Relaxed surfaces of YPd4As2 (P42/mnm)

Miller indices refer to the conventional cell with roughly a = 7.8 Å, c = 4.1 Å. A slab's termination, or an adsorbate's site, needn't be the most stable one. Unless it was free, the lattice is the bulk crystal's, which may come from another functional.

A (211) slab (16 As, 32 Pd and 8 Y atoms), relaxed in r2SCAN:
56
Lattice="8.6938 0 0 -3.7608 10.511 0 0 0 24.9198" pbc="T T F"
As 4.251 2.17 7.707
Pd 1.547 10.445 7.725
As -0.148 1.792 7.832
Pd 1.956 2.89 8.366
Pd 3.351 7.826 8.498
Pd -0.503 4.075 8.737
Pd 1.639 5.776 8.743
As 0.961 8.229 8.711
Y -1.233 10.326 8.737
Y 4.767 4.965 8.791
Pd -1.012 6.756 8.795
Pd 6.382 2.046 9.11
As 5.652 8.05 9.06
Pd 4.383 10.361 9.229
Pd 3.833 2.132 10.25
Pd 1.584 10.16 10.445
As 2.434 4.237 10.496
As 6.785 3.985 10.748
Y 0.552 2.097 11.121
Pd 0.16 5.432 11.087
Pd 6.216 6.48 11.108
Pd -0.145 8.192 11.123
Y 2.96 7.328 11.234
Pd -2.849 9.199 11.344
As 3.02 0.11 11.618
As 3.675 10.298 11.747
Pd 4.57 4.421 11.863
Pd 6.014 1.911 11.973
Pd 1.972 4.643 12.947
Pd 3.415 2.132 13.057
As 0.55 6.766 13.173
As 4.965 6.443 13.302
Pd -1.62 7.866 13.576
Y 1.264 9.737 13.686
Pd 1.77 0.073 13.812
Pd 7.826 1.121 13.832
Y -1.261 4.457 13.799
Pd 4.37 8.873 13.797
As 1.201 2.569 14.171
As 5.552 2.316 14.424
Pd 2.641 6.904 14.475
Pd 4.153 4.421 14.67
Pd -0.158 6.703 15.69
Pd 1.603 4.507 15.81
As -1.427 9.014 15.86
Y 3.219 1.589 16.129
Pd -3.457 10.309 16.125
Pd 6.347 0.777 16.177
Pd -0.205 2.479 16.183
Y 5.458 6.739 16.183
As 3.264 8.836 16.209
Pd 0.874 9.238 16.422
Pd 6.029 3.664 16.554
As -0.56 4.761 17.088
As 3.735 4.383 17.213
Pd 2.678 6.619 17.195

A (221) slab (20 As, 40 Pd and 10 Y atoms), relaxed in r2SCAN with the first 28 atoms held:
70
Lattice="10.8844 0 0 5.4422 9.7472 0 0 0 26.3302" pbc="T T F"
Pd 3.138 2.592 11.041
Pd 7.746 2.592 11.041
Y 5.442 5.032 11.036
As 8.473 5.032 11.036
As 13.296 5.032 11.036
Pd 7.746 7.471 11.032
Pd 14.023 7.471 11.032
Pd 9.519 9.672 11.382
Pd 12.25 9.672 11.382
As 5.442 2.008 11.908
Y 10.884 6.709 12.165
As 10.884 1.662 12.422
Pd 9.519 3.745 12.947
Pd 12.25 3.745 12.947
Pd 2.304 1.078 13.289
Pd 8.581 1.078 13.289
Pd 7.746 5.946 13.298
Pd 14.023 5.946 13.298
Y 5.442 8.386 13.294
As 8.473 8.386 13.294
As 13.296 8.386 13.294
Pd 4.076 3.279 13.64
Pd 6.808 3.279 13.64
As 5.442 5.362 14.165
Y 5.442 0.316 14.422
As 10.884 5.016 14.679
Pd 9.519 7.1 15.205
Pd 12.25 7.1 15.205
As 5.442 5.053 7.761
Y 10.884 0.083 8.101
Pd 4.058 6.976 8.523
Pd 6.826 6.976 8.523
As 2.341 1.871 8.599
As 8.543 1.871 8.599
Pd 3.397 4.206 8.819
Pd 7.487 4.206 8.819
Pd 8.538 9.221 8.781
Pd 13.231 9.221 8.781
Y 5.442 1.799 9.01
Pd 9.517 6.409 9.257
Pd 12.251 6.409 9.257
As 10.884 8.487 9.371
Y 10.884 3.432 9.931
As 5.442 8.036 10.294
Pd 1.373 0.447 10.677
Pd 9.512 0.447 10.677
Pd 8.575 4.402 15.53
Pd 13.193 4.402 15.53
Pd 7.535 9.168 15.469
Pd 14.233 9.168 15.469
Y 10.884 1.838 15.614
As 3.012 1.984 15.574
As 7.872 1.984 15.574
Pd 4.058 6.495 15.965
Pd 6.827 6.495 15.965
Y 5.442 3.663 16.644
As 5.442 8.389 16.717
Pd 4.069 0.537 17.212
Pd 6.816 0.537 17.212
As 10.884 8.218 17.195
Y 10.884 5.19 17.584
Pd 1.964 2.836 17.765
Pd 8.921 2.836 17.765
Pd 8.564 7.587 17.777
Pd 13.205 7.587 17.777
As 2.986 5.144 17.868
As 7.898 5.144 17.868
Pd 1.397 0.172 17.98
Pd 9.487 0.172 17.98
As 10.884 1.978 18.976

A (111) slab (32 As, 64 Pd and 16 Y atoms), relaxed in r2SCAN:
112
Lattice="8.6938 0 0 -3.7608 16.976 0 0 0 28.2822" pbc="T T F"
Y 8.509 0.391 8.235
Pd 5.641 1.075 8.398
Pd 5.989 5.76 8.428
Pd 0.447 10.054 8.413
As 4.899 3.476 8.457
As 2.377 11.649 8.457
Pd 4.851 11.397 8.592
Pd 2.975 1.95 8.723
Pd 7.27 3.156 8.711
Pd 3.149 9.333 8.731
Pd 3.521 13.824 8.697
As -0.634 7.524 8.852
As -1.513 11.306 9.215
As -1.939 15.595 9.186
As 2.314 15.825 9.172
As 0.855 2.929 9.276
As 4.364 7.385 9.287
Y 2.732 5.043 9.518
Y 0.428 13.508 9.473
Pd -0.139 5.335 9.872
Pd 1.491 7.647 10.097
Pd -2.651 13.419 10.051
Pd 0.108 16.62 10.068
Pd 4.471 15.666 10.573
Pd 1.363 0.757 10.674
Pd 6.424 7.038 10.74
Pd -0.737 9.308 10.679
Pd 1.708 10.785 10.829
Pd 5.466 4.391 10.857
Y 4.921 9.963 10.976
Y 6.638 1.579 11.092
Pd 3.443 12.84 11.245
Pd 3.709 2.363 11.345
Pd 0.918 3.367 11.719
Pd 3.77 6.893 11.68
Pd -0.956 11.859 11.67
Pd 1.941 15.335 11.677
As 1.194 12.977 12.321
As 3.16 4.533 12.41
As 2.438 8.888 12.408
As 7.391 4.192 12.499
As 5.529 12.648 12.498
Y -1.357 15.053 12.497
As 4.316 0.291 12.562
Y 0.601 6.469 12.614
As 0.031 0.008 12.7
As -1.797 8.405 12.751
Pd 5.947 6.048 13.348
Pd 0.302 9.829 13.274
Pd 4.182 14.659 13.285
Pd 2.1 1.295 13.378
Pd 6.451 0.028 13.919
Pd 8.14 2.175 13.901
Pd 4.608 8.51 13.853
Pd 6.333 10.644 13.877
Y 3.019 11.465 14.082
Y 4.967 3.061 14.2
Pd 1.653 3.882 14.405
Pd 3.378 6.016 14.429
Pd -0.154 12.35 14.381
Pd 1.534 14.497 14.363
Pd 2.039 8.478 14.934
Pd -2.808 13.231 14.904
Pd -1.01 4.696 15.008
Pd 0.043 16.843 14.998
As 1.089 6.12 15.532
As -0.739 14.518 15.582
Y -1.309 8.057 15.668
As 3.67 14.235 15.72
As 2.457 1.878 15.785
As 0.595 10.334 15.783
Y -3.111 16.449 15.785
As 5.548 5.638 15.874
As 4.826 9.993 15.872
As 6.792 1.548 15.962
Pd 0.248 2.667 16.612
Pd 4.216 7.632 16.602
Pd -1.627 11.159 16.563
Pd 2.284 16.167 16.605
Pd 4.277 12.163 16.937
Pd 4.543 1.686 17.037
Y 1.348 12.947 17.191
Y 3.065 4.562 17.306
Pd 2.52 10.135 17.425
Pd 6.278 3.74 17.453
Pd 1.562 7.488 17.543
Pd 0.029 5.218 17.604
Pd -2.071 13.769 17.608
Pd -0.246 15.836 17.709
Pd 1.943 1.107 18.231
Pd 6.495 6.879 18.185
Pd 4.117 14.882 18.214
Pd -0.569 9.191 18.41
Y 7.558 1.018 18.809
Y 5.254 9.483 18.764
As 3.622 7.14 18.995
As -1.563 11.597 19.006
As 0.804 3.219 19.067
As 1.911 15.677 19.11
As -2.53 15.906 19.096
As -0.074 7.002 19.43
Pd 4.465 0.701 19.585
Pd 4.837 5.193 19.551
Pd 0.715 11.37 19.571
Pd 5.011 12.576 19.559
Pd 3.135 3.129 19.69
As 5.609 2.877 19.825
As 3.086 11.05 19.825
Pd 7.539 4.472 19.869
Pd 1.997 8.765 19.854
Pd 2.345 13.45 19.884
Y -0.523 14.135 20.047

A (201) slab (16 As, 32 Pd and 8 Y atoms), relaxed in r2SCAN:
56
Lattice="7.6964 0 0 0 11.1636 0 0 0 26.0277" pbc="T T F"
Pd 6.384 0.929 7.949
As 6.06 3.353 7.932
As 1.886 8.681 8.123
Pd 7.223 9.081 8.163
Y 7.529 6.023 8.465
Pd 1.241 0.003 8.73
Pd 0.66 2.697 8.663
Pd 4.482 4.912 9.086
Pd 5.052 7.769 9.121
As 5.357 10.274 9.204
As 2.131 4.449 9.478
Y 3.928 1.793 9.636
Pd 2.484 6.921 9.797
Pd 3.105 9.641 10.034
Pd 6.458 3.679 10.485
Pd 7.114 0.943 10.603
As 5.903 6.148 10.802
Y 0.002 8.858 10.949
As 1.767 0.301 11.12
Pd 1.406 2.844 11.329
Pd 0.706 5.55 11.414
Pd 5.128 10.641 11.702
Pd 4.438 7.913 11.884
As 5.553 2.022 12.217
Y 3.805 4.693 12.283
As 2.102 7.295 12.446
Pd 3.232 1.41 12.829
Pd 2.607 9.786 12.834
Pd 7.08 3.81 13.199
Pd 6.455 6.598 13.194
As 5.95 9.089 13.582
Y 7.653 0.527 13.745
As 1.705 3.199 13.811
Pd 0.59 8.471 14.143
Pd 1.28 5.743 14.326
Pd 4.554 10.834 14.614
Pd 5.254 2.377 14.698
As 5.615 4.92 14.907
Y 3.85 7.526 15.079
As 2.055 10.236 15.226
Pd 3.265 4.277 15.424
Pd 2.61 1.542 15.543
Pd 6.953 6.743 15.994
Pd 6.333 9.463 16.231
Y 0.08 3.427 16.391
As 5.98 0.772 16.549
As 1.509 6.109 16.824
Pd 0.634 0.309 16.942
Pd 1.204 8.615 16.907
Pd 5.089 5.217 17.298
Pd 4.509 2.524 17.365
Y 3.681 10.361 17.563
Pd 3.375 7.303 17.864
As 5.735 7.703 17.905
As 2.212 1.867 18.096
Pd 2.536 4.292 18.079
